Relaxed structures from a DFT study of SiMeCl3 adsorbed on bare NiSi(010), in the setting Pnma, whose b is the shortest axis

They can include metastable forms and reference structures, such as a clean host or a free molecule. Learned potentials proposed many of the starting structures, and made any amorphous part.

A slab (CCl3H3Ni40Si41), relaxed in r2SCAN+rVV10 with the first 32 atoms held:
88
Lattice="10.1792 0 0 0 11.0949 0 0 0 28" pbc="T T F"
Si 4.181 0.468 5
Si 9.271 0.468 5
Si 1.636 2.305 5
Si 6.726 2.305 5
Ni 5.048 3.819 5
Ni 10.138 3.819 5
Ni 2.503 4.502 5
Ni 7.593 4.502 5
Si 4.181 6.016 5
Si 9.271 6.016 5
Si 1.636 7.853 5
Si 6.726 7.853 5
Ni 5.048 9.367 5
Ni 10.138 9.367 5
Ni 2.503 10.049 5
Ni 7.593 10.049 5
Ni 2.586 1.046 6.674
Ni 7.676 1.046 6.674
Ni 0.041 1.728 6.674
Ni 5.131 1.728 6.674
Si 3.453 3.242 6.674
Si 8.543 3.242 6.674
Si 0.908 5.079 6.674
Si 5.998 5.079 6.674
Ni 2.586 6.593 6.674
Ni 7.676 6.593 6.674
Ni 0.041 7.276 6.674
Ni 5.131 7.276 6.674
Si 3.453 8.79 6.674
Si 8.543 8.79 6.674
Si 0.908 10.627 6.674
Si 5.998 10.627 6.674
Si 4.178 5.836 8.18
Si 9.266 5.828 8.182
Si 1.622 8.034 8.188
Si 6.723 8.043 8.178
Si 4.179 0.562 8.413
Si 9.262 0.568 8.405
Si 1.649 2.189 8.442
Si 6.708 2.212 8.384
Ni 5.029 3.722 8.361
Ni 10.132 3.708 8.373
Ni 2.472 4.396 8.364
Ni 7.548 4.381 8.396
Ni 5.014 9.47 8.363
Ni 10.091 9.485 8.402
Ni 7.573 10.15 8.374
Ni 2.486 10.156 8.376
Ni 2.583 6.622 9.6
Ni 7.647 6.602 9.561
Ni 0.009 7.264 9.6
Ni 5.124 7.25 9.592
Si 0.872 5.181 9.895
Si 3.432 8.715 9.904
Si 5.909 5.143 9.969
Si 8.447 8.708 9.981
Ni 7.648 1.097 10.161
Ni 0.018 1.659 10.232
Ni 5.139 1.668 10.187
Si 3.551 3.335 10.178
Si 8.631 3.319 10.183
Si 6.037 10.525 10.209
Si 1.028 10.556 10.197
Ni 2.599 1.123 10.305
Si 6.696 2.807 11.533
Ni 2.462 4.958 11.477
Ni 7.586 4.967 11.463
Si 6.773 7.357 11.517
Ni 4.985 8.884 11.52
Ni 10.149 8.919 11.468
Si 9.186 11.021 11.477
Si 1.6 2.774 11.585
Ni 10.094 4.214 11.622
Si 9.386 6.436 11.585
Si 4.243 6.455 11.57
Si 1.771 7.468 11.586
Ni 2.502 9.691 11.637
Si 4.209 0.111 11.748
Ni 4.947 4.198 11.775
Ni 7.469 9.602 11.792
Cl 7.14 1.969 13.688
Cl 4.245 3.077 13.717
Si 5.2 0.871 13.785
Cl 6.56 10.038 13.908
C 4.617 0.636 15.538
H 3.68 1.166 15.7
H 4.49 10.668 15.743
H 5.364 1.032 16.23

A slab (CCl3H3Ni40Si41), relaxed in r2SCAN+rVV10 with the first 32 atoms held:
88
Lattice="10.1792 0 0 0 11.0949 0 0 0 28" pbc="T T F"
Si 4.181 0.468 5
Si 9.271 0.468 5
Si 1.636 2.305 5
Si 6.726 2.305 5
Ni 5.048 3.819 5
Ni 10.138 3.819 5
Ni 2.503 4.502 5
Ni 7.593 4.502 5
Si 4.181 6.016 5
Si 9.271 6.016 5
Si 1.636 7.853 5
Si 6.726 7.853 5
Ni 5.048 9.367 5
Ni 10.138 9.367 5
Ni 2.503 10.049 5
Ni 7.593 10.049 5
Ni 2.586 1.046 6.674
Ni 7.676 1.046 6.674
Ni 0.041 1.728 6.674
Ni 5.131 1.728 6.674
Si 3.453 3.242 6.674
Si 8.543 3.242 6.674
Si 0.908 5.079 6.674
Si 5.998 5.079 6.674
Ni 2.586 6.593 6.674
Ni 7.676 6.593 6.674
Ni 0.041 7.276 6.674
Ni 5.131 7.276 6.674
Si 3.453 8.79 6.674
Si 8.543 8.79 6.674
Si 0.908 10.627 6.674
Si 5.998 10.627 6.674
Si 4.177 5.826 8.182
Si 9.267 5.836 8.177
Si 1.619 8.044 8.181
Si 6.727 8.04 8.184
Ni 7.557 4.399 8.348
Si 4.181 0.569 8.414
Si 9.26 0.587 8.429
Si 1.619 2.206 8.405
Si 6.718 2.199 8.427
Ni 5.027 3.709 8.383
Ni 10.118 3.716 8.378
Ni 2.466 4.383 8.384
Ni 5.021 9.48 8.382
Ni 10.087 9.492 8.389
Ni 2.485 10.154 8.377
Ni 7.577 10.156 8.357
Ni 2.576 6.614 9.577
Ni 7.669 6.616 9.588
Ni 5.129 7.249 9.589
Ni 0.011 7.266 9.588
Si 0.865 5.184 9.901
Si 5.973 5.158 9.901
Si 3.42 8.686 9.893
Si 8.471 8.737 9.958
Ni 2.553 1.082 10.182
Ni 7.663 1.121 10.249
Ni 5.1 1.665 10.244
Si 3.465 3.288 10.209
Si 8.601 3.33 10.173
Si 6.163 10.503 10.223
Si 0.909 10.579 10.197
Ni 0.028 1.696 10.254
Ni 2.452 4.963 11.475
Ni 7.572 4.962 11.493
Ni 5.019 8.891 11.478
Ni 10.108 8.915 11.487
Si 4.14 11.053 11.502
Si 6.683 2.771 11.595
Ni 4.979 4.195 11.597
Ni 10.072 4.224 11.609
Si 4.252 6.421 11.557
Si 9.365 6.459 11.585
Si 1.712 7.429 11.558
Si 6.789 7.373 11.562
Ni 2.423 9.661 11.579
Si 9.237 0.076 11.694
Si 1.587 2.728 11.713
Ni 7.537 9.582 11.787
Cl 2.046 2.039 13.648
Si 9.065 0.312 13.996
Cl 7.204 10.334 14.072
Cl 8.627 2.207 14.687
H 0.108 9.487 14.866
C 10.168 10.523 15.189
H 0.969 10.997 15.226
H 9.726 10.537 16.188

A slab (CCl3H3Ni40Si41), relaxed in rev-vdW-DF2 with the first 32 atoms held:
88
Lattice="10.2708 0 0 0 11.1947 0 0 0 28.252" pbc="T T F"
Si 4.219 0.472 5.045
Si 9.354 0.472 5.045
Si 1.651 2.326 5.045
Si 6.787 2.326 5.045
Ni 5.093 3.853 5.045
Ni 10.229 3.853 5.045
Ni 2.526 4.543 5.045
Ni 7.661 4.543 5.045
Si 4.219 6.07 5.045
Si 9.354 6.07 5.045
Si 1.651 7.924 5.045
Si 6.787 7.924 5.045
Ni 5.093 9.451 5.045
Ni 10.229 9.451 5.045
Ni 2.526 10.139 5.045
Ni 7.661 10.139 5.045
Ni 2.609 1.055 6.734
Ni 7.745 1.055 6.734
Ni 0.041 1.744 6.734
Ni 5.177 1.744 6.734
Si 3.484 3.271 6.734
Si 8.62 3.271 6.734
Si 0.916 5.125 6.734
Si 6.052 5.125 6.734
Ni 2.609 6.652 6.734
Ni 7.745 6.652 6.734
Ni 0.041 7.341 6.734
Ni 5.177 7.341 6.734
Si 3.484 8.869 6.734
Si 8.62 8.869 6.734
Si 0.916 10.723 6.734
Si 6.052 10.723 6.734
Si 4.204 5.906 8.263
Si 9.342 5.895 8.265
Si 1.626 8.088 8.271
Si 6.773 8.101 8.257
Ni 10.22 3.749 8.439
Ni 5.071 3.764 8.431
Ni 2.494 4.438 8.431
Ni 5.059 9.555 8.431
Ni 2.503 10.238 8.445
Ni 7.639 10.233 8.441
Si 4.199 0.566 8.482
Si 9.332 0.571 8.478
Si 1.648 2.21 8.513
Si 6.756 2.23 8.456
Ni 7.617 4.419 8.468
Ni 10.181 9.566 8.467
Ni 2.604 6.688 9.716
Ni 7.715 6.665 9.664
Ni 0.008 7.322 9.718
Ni 5.169 7.314 9.702
Si 0.893 5.215 9.978
Si 5.975 5.183 10.047
Si 3.474 8.804 9.986
Si 8.541 8.798 10.06
Ni 7.715 1.1 10.244
Ni 0.018 1.676 10.314
Ni 5.18 1.685 10.261
Si 3.575 3.363 10.255
Si 8.713 3.35 10.265
Si 6.092 10.617 10.289
Si 1.025 10.652 10.271
Ni 2.616 1.131 10.385
Si 6.752 2.817 11.621
Ni 2.485 4.977 11.585
Ni 7.655 5.001 11.573
Si 6.854 7.452 11.633
Ni 5.03 8.975 11.635
Ni 10.239 9.03 11.581
Si 9.276 11.162 11.618
Si 1.619 2.765 11.718
Ni 10.195 4.225 11.715
Si 4.283 6.484 11.689
Si 9.492 6.454 11.718
Si 1.793 7.577 11.712
Ni 2.526 9.804 11.724
Si 4.24 0.124 11.829
Ni 4.997 4.223 11.863
Ni 7.548 9.712 11.873
Cl 7.189 1.974 13.825
Cl 4.264 3.096 13.806
Si 5.228 0.885 13.879
Cl 6.583 10.115 13.989
C 4.618 0.649 15.636
H 3.608 1.071 15.729
H 4.608 10.777 15.894
H 5.28 1.181 16.335

A slab (CCl3H3Ni40Si41), relaxed in vdW-DF2 with the first 32 atoms held:
88
Lattice="10.5823 0 0 0 11.5342 0 0 0 29.1088" pbc="T T F"
Si 4.347 0.486 5.198
Si 9.638 0.486 5.198
Si 1.701 2.396 5.198
Si 6.992 2.396 5.198
Ni 5.248 3.97 5.198
Ni 10.54 3.97 5.198
Ni 2.602 4.68 5.198
Ni 7.894 4.68 5.198
Si 4.347 6.254 5.198
Si 9.638 6.254 5.198
Si 1.701 8.164 5.198
Si 6.992 8.164 5.198
Ni 5.248 9.738 5.198
Ni 10.54 9.738 5.198
Ni 2.602 10.447 5.198
Ni 7.894 10.447 5.198
Ni 2.688 1.087 6.938
Ni 7.98 1.087 6.938
Ni 0.043 1.796 6.938
Ni 5.334 1.796 6.938
Si 3.59 3.37 6.938
Si 8.881 3.37 6.938
Si 0.944 5.28 6.938
Si 6.236 5.28 6.938
Ni 2.688 6.854 6.938
Ni 7.98 6.854 6.938
Ni 0.043 7.564 6.938
Ni 5.334 7.564 6.938
Si 3.59 9.138 6.938
Si 8.881 9.138 6.938
Si 0.944 11.048 6.938
Si 6.236 11.048 6.938
Si 9.589 0.476 8.638
Ni 2.6 4.635 8.649
Si 4.302 6.193 8.597
Si 9.611 6.195 8.618
Si 1.659 8.184 8.627
Si 6.98 8.224 8.607
Si 4.3 0.501 8.671
Si 1.703 2.398 8.69
Si 6.935 2.397 8.666
Ni 5.24 3.98 8.661
Ni 10.557 3.977 8.674
Ni 7.885 4.629 8.676
Ni 5.253 9.808 8.674
Ni 10.542 9.777 8.656
Ni 2.603 10.431 8.663
Ni 7.896 10.432 8.674
Ni 5.317 7.538 10.191
Ni 2.653 6.87 10.331
Ni 7.952 6.879 10.297
Ni 0.026 7.479 10.333
Si 3.597 9.067 10.33
Ni 7.926 1.157 10.433
Ni 10.58 1.757 10.351
Si 3.634 3.406 10.447
Si 8.916 3.355 10.406
Si 1.001 5.281 10.421
Si 6.206 5.329 10.399
Si 8.923 9.057 10.353
Si 0.975 11.125 10.394
Ni 2.684 1.194 10.542
Ni 5.284 1.759 10.473
Si 6.216 11.109 10.469
Ni 7.886 4.736 11.906
Ni 5.212 9.635 11.865
Ni 10.54 9.729 11.869
Ni 2.559 10.353 11.858
Ni 7.888 10.375 11.864
Si 9.619 0.335 12.041
Si 6.936 2.651 11.992
Ni 10.495 4.034 11.96
Si 4.36 6.397 12.017
Si 7.024 8.211 12.005
Si 1.579 2.52 12.095
Ni 5.206 4.175 12.116
Ni 2.606 4.724 12.055
Si 9.648 6.205 12.09
Si 1.693 8.216 12.064
Si 4.31 0.295 12.161
Cl 3.853 3.925 14.056
Si 4.657 0.364 14.548
Cl 5.075 9.851 15.008
Cl 6.414 1.4 15.121
H 2.363 0.193 15.428
H 2.965 1.858 15.61
C 3.23 0.805 15.691
H 3.515 0.579 16.721

A slab (CCl3H3Ni40Si41), relaxed in rev-vdW-DF2 with the first 32 atoms held:
88
Lattice="10.2708 0 0 0 11.1947 0 0 0 28.252" pbc="T T F"
Si 4.219 0.472 5.045
Si 9.354 0.472 5.045
Si 1.651 2.326 5.045
Si 6.787 2.326 5.045
Ni 5.093 3.853 5.045
Ni 10.229 3.853 5.045
Ni 2.526 4.543 5.045
Ni 7.661 4.543 5.045
Si 4.219 6.07 5.045
Si 9.354 6.07 5.045
Si 1.651 7.924 5.045
Si 6.787 7.924 5.045
Ni 5.093 9.451 5.045
Ni 10.229 9.451 5.045
Ni 2.526 10.139 5.045
Ni 7.661 10.139 5.045
Ni 2.609 1.055 6.734
Ni 7.745 1.055 6.734
Ni 0.041 1.744 6.734
Ni 5.177 1.744 6.734
Si 3.484 3.271 6.734
Si 8.62 3.271 6.734
Si 0.916 5.125 6.734
Si 6.052 5.125 6.734
Ni 2.609 6.652 6.734
Ni 7.745 6.652 6.734
Ni 0.041 7.341 6.734
Ni 5.177 7.341 6.734
Si 3.484 8.869 6.734
Si 8.62 8.869 6.734
Si 0.916 10.723 6.734
Si 6.052 10.723 6.734
Si 4.205 5.892 8.263
Si 9.341 5.903 8.259
Si 1.623 8.103 8.263
Si 6.776 8.098 8.264
Ni 10.205 3.756 8.449
Ni 7.625 4.438 8.417
Ni 5.066 9.564 8.448
Ni 2.505 10.239 8.442
Ni 7.641 10.24 8.425
Si 4.206 0.574 8.486
Si 9.327 0.592 8.501
Si 1.618 2.226 8.475
Si 6.764 2.217 8.501
Ni 5.069 3.749 8.451
Ni 2.489 4.423 8.455
Ni 10.178 9.578 8.461
Ni 2.599 6.681 9.686
Ni 7.735 6.68 9.693
Ni 0.011 7.327 9.697
Ni 5.173 7.307 9.698
Si 0.885 5.224 9.98
Si 6.039 5.194 9.981
Si 3.464 8.777 9.974
Si 8.56 8.822 10.036
Ni 2.576 1.092 10.256
Ni 7.726 1.127 10.335
Ni 0.024 1.713 10.332
Ni 5.144 1.683 10.327
Si 3.501 3.32 10.291
Si 8.671 3.36 10.255
Si 6.198 10.605 10.297
Si 0.926 10.673 10.278
Ni 2.476 4.995 11.585
Ni 7.64 4.994 11.602
Ni 5.063 8.993 11.585
Ni 10.201 9.013 11.594
Si 4.174 11.187 11.638
Si 6.744 2.77 11.719
Ni 5.033 4.215 11.689
Ni 10.168 4.245 11.696
Si 4.307 6.446 11.682
Si 9.463 6.484 11.71
Si 1.74 7.528 11.683
Si 6.864 7.477 11.681
Ni 2.455 9.765 11.673
Si 9.319 0.091 11.782
Si 1.598 2.738 11.8
Ni 7.607 9.699 11.864
Cl 2.079 2.032 13.745
Si 9.142 0.355 14.095
Cl 7.254 10.484 14.161
Cl 8.7 2.272 14.77
H 0.057 9.611 15.013
C 10.225 10.662 15.322
H 0.95 11.124 15.353
H 9.774 10.703 16.324

A slab (CCl3H3Ni40Si41), relaxed in vdW-DF2 with the first 32 atoms held:
88
Lattice="10.5823 0 0 0 11.5342 0 0 0 29.1088" pbc="T T F"
Si 4.347 0.486 5.198
Si 9.638 0.486 5.198
Si 1.701 2.396 5.198
Si 6.992 2.396 5.198
Ni 5.248 3.97 5.198
Ni 10.54 3.97 5.198
Ni 2.602 4.68 5.198
Ni 7.894 4.68 5.198
Si 4.347 6.254 5.198
Si 9.638 6.254 5.198
Si 1.701 8.164 5.198
Si 6.992 8.164 5.198
Ni 5.248 9.738 5.198
Ni 10.54 9.738 5.198
Ni 2.602 10.447 5.198
Ni 7.894 10.447 5.198
Ni 2.688 1.087 6.938
Ni 7.98 1.087 6.938
Ni 0.043 1.796 6.938
Ni 5.334 1.796 6.938
Si 3.59 3.37 6.938
Si 8.881 3.37 6.938
Si 0.944 5.28 6.938
Si 6.236 5.28 6.938
Ni 2.688 6.854 6.938
Ni 7.98 6.854 6.938
Ni 0.043 7.564 6.938
Ni 5.334 7.564 6.938
Si 3.59 9.138 6.938
Si 8.881 9.138 6.938
Si 0.944 11.048 6.938
Si 6.236 11.048 6.938
Si 4.32 0.483 8.649
Si 4.309 6.19 8.611
Si 9.605 6.207 8.611
Si 1.66 8.224 8.617
Si 6.963 8.22 8.608
Ni 7.903 10.451 8.648
Si 9.612 0.517 8.695
Si 1.653 2.392 8.658
Si 6.978 2.382 8.683
Ni 5.259 3.965 8.653
Ni 10.542 3.975 8.672
Ni 2.6 4.618 8.699
Ni 7.897 4.63 8.652
Ni 5.25 9.786 8.666
Ni 10.535 9.809 8.701
Ni 2.607 10.444 8.652
Si 6.247 5.332 10.335
Si 0.922 5.375 10.345
Ni 2.654 6.911 10.293
Ni 7.944 6.895 10.273
Ni 5.304 7.507 10.272
Ni 10.574 7.538 10.292
Si 3.598 9.063 10.334
Ni 2.667 1.139 10.397
Ni 5.319 1.73 10.422
Si 3.629 3.307 10.438
Si 8.919 3.342 10.419
Si 8.846 9.084 10.355
Si 0.961 11.117 10.442
Si 6.325 11.064 10.421
Ni 7.978 1.148 10.506
Ni 0.031 1.745 10.545
Ni 2.579 4.761 11.806
Ni 5.247 9.654 11.85
Ni 10.485 9.702 11.838
Ni 5.23 4.068 11.913
Ni 10.499 4.101 11.916
Ni 7.873 4.736 11.88
Ni 2.575 10.344 11.884
Si 4.338 0.239 11.965
Si 4.349 6.216 12.032
Si 1.657 8.218 12.024
Ni 7.843 10.289 11.989
Si 1.685 2.628 12.087
Si 6.954 2.596 12.055
Si 9.621 6.245 12.077
Si 6.972 8.119 12.074
Si 9.585 0.317 12.172
Cl 2.196 1.915 14.067
Si 9.358 0.675 14.528
Cl 7.363 11.436 14.788
Cl 9.283 2.682 15.17
H 10.357 10.147 15.452
C 10.415 11.206 15.716
H 0.872 11.529 15.673
H 10.04 11.334 16.734
